Relaxed structures from a DFT study of these cases:
- the reaction Co(CO)2* + CO(g) → Co(CO)3* at the added Co atom (originally bonded to 3 Co) on Co(0001) with an adatom
- the reaction Co(CO)3* → Co(CO)3(g) at the added Co atom (originally bonded to 3 Co) on Co(0001) with an adatom
- the reaction Co* + 3 CO(g) → Co(CO)3(g) at the added Co atom (originally bonded to 3 Co) on Co(0001) with an adatom
- the etch reaction Co(s) + 3 CO(g) → Co(CO)3(g) of bulk Co (P63/mmc)
- the added Co atom (originally bonded to 3 Co) carrying 2 CO on Co(0001) with an adatom
- the added Co atom (originally bonded to 3 Co) carrying 3 CO on Co(0001) with an adatom

They can include metastable forms and reference structures, such as a clean host or a free molecule. Learned potentials proposed many of the starting structures, and made any amorphous part.

A slab (3 C, 76 Co and 3 O atoms, net moment 131.6 μB), relaxed in r2SCAN+rVV10 with the first 25 atoms held:
82
Lattice="12.3167 0 0 6.1583 10.6666 0 0 0 25" pbc="T T F"
Co 0 0 6
Co 2.463 0 6
Co 4.927 0 6
Co 7.39 0 6
Co 9.853 0 6
Co 1.232 2.133 6
Co 3.695 2.133 6
Co 6.158 2.133 6
Co 8.622 2.133 6
Co 11.085 2.133 6
Co 2.463 4.267 6
Co 4.927 4.267 6
Co 7.39 4.267 6
Co 9.853 4.267 6
Co 12.317 4.267 6
Co 3.695 6.4 6
Co 6.158 6.4 6
Co 8.622 6.4 6
Co 11.085 6.4 6
Co 13.548 6.4 6
Co 4.927 8.533 6
Co 7.39 8.533 6
Co 9.853 8.533 6
Co 12.317 8.533 6
Co 14.78 8.533 6
Co 4.93 1.425 7.92
Co 9.855 1.433 7.916
Co 12.329 1.429 7.917
Co 8.631 3.569 7.926
Co 13.531 3.56 7.928
Co 7.389 5.68 7.919
Co 14.77 5.683 7.916
Co 8.631 7.82 7.917
Co 11.089 7.807 7.924
Co 13.537 7.826 7.919
Co 2.473 1.408 7.963
Co 7.387 1.41 7.953
Co 3.708 3.564 7.954
Co 6.138 3.563 7.964
Co 11.089 3.556 8.003
Co 4.919 5.668 7.951
Co 9.847 5.687 7.999
Co 12.314 5.693 8.002
Co 6.174 7.815 7.952
Co 15.994 7.817 7.952
Co 7.422 9.968 7.954
Co 9.85 9.968 7.954
Co 12.334 9.97 7.964
Co 14.764 9.975 7.953
Co 17.248 9.975 7.953
Co 1.245 2.118 9.909
Co 3.696 2.13 9.926
Co 6.157 2.128 9.928
Co 8.614 2.109 9.889
Co 2.486 4.268 9.893
Co 7.369 4.26 9.909
Co 3.708 6.379 9.915
Co 6.147 6.377 9.911
Co 4.927 8.532 9.911
Co 7.401 8.547 9.917
Co 9.838 8.545 9.892
Co 12.322 8.548 9.907
Co 14.767 8.551 9.91
Co 6.18 10.663 9.913
Co 11.081 10.664 9.926
Co 15.989 10.664 9.918
Co 11.088 2.069 9.961
Co 4.928 4.261 10.001
Co 8.569 6.422 9.961
Co 13.601 6.429 9.962
Co 8.619 10.663 9.999
Co 13.545 10.663 10
Co 9.803 4.214 10.066
Co 12.381 4.245 10.079
Co 11.074 6.461 10.061
C 11.288 3.14 11.469
C 9.347 5.703 11.481
C 12.582 6.034 11.467
Co 11.058 4.984 11.956
O 11.301 3.01 12.681
O 9.239 5.745 12.694
O 12.682 6.116 12.68

A slab (3 C, 76 Co and 3 O atoms, net moment 130.7 μB), relaxed in r2SCAN+rVV10 with the first 25 atoms held:
82
Lattice="12.3167 0 0 6.1583 10.6666 0 0 0 25" pbc="T T F"
Co 0 0 6
Co 2.463 0 6
Co 4.927 0 6
Co 7.39 0 6
Co 9.853 0 6
Co 1.232 2.133 6
Co 3.695 2.133 6
Co 6.158 2.133 6
Co 8.622 2.133 6
Co 11.085 2.133 6
Co 2.463 4.267 6
Co 4.927 4.267 6
Co 7.39 4.267 6
Co 9.853 4.267 6
Co 12.317 4.267 6
Co 3.695 6.4 6
Co 6.158 6.4 6
Co 8.622 6.4 6
Co 11.085 6.4 6
Co 13.548 6.4 6
Co 4.927 8.533 6
Co 7.39 8.533 6
Co 9.853 8.533 6
Co 12.317 8.533 6
Co 14.78 8.533 6
Co 4.92 1.427 7.934
Co 9.84 1.414 7.934
Co 12.311 1.435 7.917
Co 8.621 3.542 7.947
Co 6.124 3.558 7.945
Co 13.523 3.569 7.918
Co 7.383 5.671 7.92
Co 14.766 5.687 7.916
Co 6.182 7.809 7.942
Co 8.634 7.836 7.92
Co 11.095 7.83 7.947
Co 13.548 7.838 7.935
Co 9.834 9.984 7.945
Co 14.754 9.97 7.944
Co 2.458 1.416 7.957
Co 7.384 1.408 7.968
Co 3.698 3.565 7.956
Co 11.068 3.552 7.987
Co 4.922 5.664 7.954
Co 9.866 5.681 7.966
Co 12.31 5.704 7.987
Co 16.007 7.816 7.952
Co 7.411 9.971 7.954
Co 12.326 9.967 7.968
Co 17.246 9.961 7.951
Co 0.022 0.021 9.907
Co 4.931 0.001 9.922
Co 1.24 2.129 9.905
Co 3.687 2.138 9.927
Co 6.159 2.129 9.922
Co 8.61 2.119 9.932
Co 2.472 4.263 9.904
Co 7.367 4.25 9.869
Co 3.688 6.371 9.907
Co 6.105 6.399 9.904
Co 8.548 6.442 9.88
Co 4.927 8.533 9.91
Co 7.362 8.58 9.906
Co 9.856 8.561 9.869
Co 12.324 8.551 9.934
Co 14.777 8.552 9.91
Co 15.994 10.661 9.909
Co 2.465 0.01 9.988
Co 7.39 0 9.991
Co 11.087 2.084 9.974
Co 12.362 4.241 9.988
Co 4.919 4.259 9.992
Co 13.592 6.424 9.972
Co 9.804 4.24 10.118
Co 11.083 6.458 10.115
C 9.671 5.795 11.388
C 10.686 3.089 11.481
C 12.515 6.293 11.479
Co 11.209 4.913 11.958
O 8.884 6.25 12.196
O 10.805 3.049 12.7
O 12.611 6.214 12.698

A slab (3 C, 76 Co and 3 O atoms, net moment 132.6 μB), relaxed in r2SCAN+rVV10 with the first 25 atoms held:
82
Lattice="12.3167 0 0 6.1583 10.6666 0 0 0 25" pbc="T T F"
Co 0 0 6
Co 2.463 0 6
Co 4.927 0 6
Co 7.39 0 6
Co 9.853 0 6
Co 1.232 2.133 6
Co 3.695 2.133 6
Co 6.158 2.133 6
Co 8.622 2.133 6
Co 11.085 2.133 6
Co 2.463 4.267 6
Co 4.927 4.267 6
Co 7.39 4.267 6
Co 9.853 4.267 6
Co 12.317 4.267 6
Co 3.695 6.4 6
Co 6.158 6.4 6
Co 8.622 6.4 6
Co 11.085 6.4 6
Co 13.548 6.4 6
Co 4.927 8.533 6
Co 7.39 8.533 6
Co 9.853 8.533 6
Co 12.317 8.533 6
Co 14.78 8.533 6
Co 2.468 1.417 7.944
Co 7.363 1.409 7.944
Co 9.869 1.406 7.925
Co 12.297 1.408 7.946
Co 8.612 3.536 7.947
Co 13.535 3.537 7.913
Co 6.164 3.562 7.936
Co 4.926 5.672 7.942
Co 9.856 5.672 7.925
Co 12.323 5.669 7.926
Co 14.751 5.688 7.949
Co 6.151 7.821 7.932
Co 8.611 7.79 7.947
Co 11.065 7.855 7.938
Co 14.745 9.944 7.946
Co 17.239 9.945 7.931
Co 9.834 9.973 7.939
Co 4.912 1.397 7.962
Co 3.678 3.547 7.958
Co 11.069 3.531 7.983
Co 7.374 5.686 8.013
Co 13.539 7.821 7.963
Co 15.99 7.798 7.961
Co 7.373 9.925 7.958
Co 12.292 9.949 7.96
Co 2.471 0.002 9.91
Co 7.4 0.002 9.91
Co 9.872 0.037 9.893
Co 12.33 0.052 9.927
Co 3.729 2.136 9.934
Co 6.149 2.143 9.909
Co 8.618 2.128 9.884
Co 1.255 2.161 9.896
Co 4.93 4.268 9.911
Co 14.797 4.308 9.901
Co 3.711 6.41 9.92
Co 6.154 6.43 9.95
Co 11.099 6.446 9.853
Co 7.417 8.535 9.918
Co 4.956 8.564 9.904
Co 9.849 8.564 9.921
Co 11.113 10.652 9.949
Co 7.369 4.271 10.015
Co 12.356 4.283 9.952
Co 8.643 6.436 10.041
Co 13.578 6.444 10.023
Co 14.818 8.559 9.951
Co 11.091 2.174 10.065
Co 9.824 4.287 10.056
Co 12.355 8.552 10.051
C 11.086 3.58 11.335
C 12.23 7.024 11.281
C 8.404 5.017 11.389
Co 10.275 5.848 12.029
O 11.178 3.913 12.5
O 11.944 6.855 12.473
O 8.469 5.103 12.614

A molecule (3 C, 1 Co and 3 O atoms, net moment 1 μB), relaxed in r2SCAN+rVV10:
7
pbc="F F F"
Co -0.389 -0.235 0.521
C -0.882 -1.383 -0.74
O -1.108 -2.019 -1.666
C -0.699 1.504 0.7
O -0.813 2.643 0.66
C 1.379 -0.258 0.341
O 2.511 -0.251 0.183
